Relaxed crystal structures

TlInGe4Se6S4 (I-4), relaxed in r2SCAN+rVV10:
{"group": "I-4", "cell": {"a": 8.275, "c": 15.654}, "sites": [["Tl", "2b", 0, 0, 0.5], ["In", "2d", 0, 0.5, 0.75], ["Ge", "8g", 0.1975, 0.0932, 0.0847], ["S", "8g", 0.3818, 0.2173, 0.1612], ["Se", "8g", 0.3129, 0.8792, 0.0027], ["Se", "4e", 0, 0, 0.1808]]}

KInGe4Se8S2 (I-4), relaxed in r2SCAN+rVV10:
{"group": "I-4", "cell": {"a": 8.368, "c": 15.963}, "sites": [["K", "2b", 0, 0, 0.5], ["In", "2d", 0, 0.5, 0.75], ["Ge", "8g", 0.1879, 0.0972, 0.0835], ["Se", "8g", 0.3701, 0.2333, 0.1672], ["Se", "8g", 0.3116, 0.8931, 0.0028], ["S", "4e", 0, 0, 0.1682]]}

KInGe4Se9S (C2), relaxed in r2SCAN+rVV10:
{"group": "C2", "cell": {"a": 11.982, "b": 16.008, "c": 8.494, "beta": 135.99}, "sites": [["K", "2a", 0, 0.5, 0], ["In", "2b", 0, 0.7469, 0.5], ["Ge", "4c", 0.1885, 0.077, 0.0952], ["Ge", "4c", 0.1002, 0.9111, 0.2922], ["Se", "4c", 0.3684, 0.1614, 0.141], ["Se", "4c", 0.2356, 0.8306, 0.6153], ["Se", "4c", 0.3144, -0.0032, 0.4242], ["Se", "4c", 0.8938, 0.9922, 0.2013], ["Se", "2a", 0, 0.8176, 0], ["S", "2a", 0, 0.1614, 0]]}

KInGe4Se6S4 (I-4), relaxed in r2SCAN+rVV10:
{"group": "I-4", "cell": {"a": 8.28, "c": 15.869}, "sites": [["K", "2b", 0, 0, 0.5], ["In", "2d", 0, 0.5, 0.75], ["Ge", "8g", 0.1921, 0.0979, 0.0786], ["Se", "8g", 0.3819, 0.2344, 0.16], ["S", "8g", 0.3009, 0.8984, 0.0012], ["Se", "4e", 0, 0, 0.1746]]}

KInGe4Se6S4 (C2), relaxed in r2SCAN+rVV10:
{"group": "C2", "cell": {"a": 12.029, "b": 15.79, "c": 8.33, "beta": 136.46}, "sites": [["K", "2a", 0, 0.5, 0], ["In", "2b", 0, 0.7412, 0.5], ["Ge", "4c", 0.1836, 0.0721, 0.0844], ["Ge", "4c", 0.0993, 0.9085, 0.2894], ["Se", "4c", 0.359, 0.1577, 0.1223], ["Se", "4c", 0.235, 0.8261, 0.6181], ["Se", "4c", 0.3174, -0.0088, 0.4242], ["S", "4c", 0.908, 0.9878, 0.2061], ["S", "2a", 0, 0.8214, 0], ["S", "2a", 0, 0.1575, 0]]}

KInGe4Se6S4 (C2221), relaxed in r2SCAN+rVV10:
{"group": "C222_1", "cell": {"a": 12.275, "b": 14.213, "c": 10.706}, "sites": [["K", "4b", 0, 0.8463, 0.25], ["In", "4b", 0, 0.1596, 0.25], ["Ge", "8c", 0.2529, 0.0248, 0.1675], ["Ge", "8c", 0.4507, 0.8753, 0.033], ["Se", "8c", 0.1494, 0.0487, 0.3453], ["Se", "8c", 0.5629, 0.7435, 0.0461], ["S", "8c", 0.3538, 0.1532, 0.1408], ["S", "8c", 0.343, 0.8903, 0.1999], ["Se", "4a", 0.1285, 0, 0], ["Se", "4a", 0.5733, 0, 0]]}

KInGe4Se6S4 (C2221), relaxed in r2SCAN+rVV10:
{"group": "C222_1", "cell": {"a": 12.739, "b": 13.916, "c": 10.627}, "sites": [["K", "4b", 0, 0.8496, 0.25], ["In", "4b", 0, 0.1553, 0.25], ["Ge", "8c", 0.249, 0.0224, 0.1656], ["Ge", "8c", 0.4476, 0.8754, 0.0354], ["Se", "8c", 0.1454, 0.0421, 0.343], ["Se", "8c", 0.5617, 0.7447, 0.0483], ["Se", "8c", 0.3465, 0.1645, 0.144], ["S", "8c", 0.3434, 0.8904, 0.2037], ["S", "4a", 0.1411, 0, 0], ["S", "4a", 0.5534, 0, 0]]}
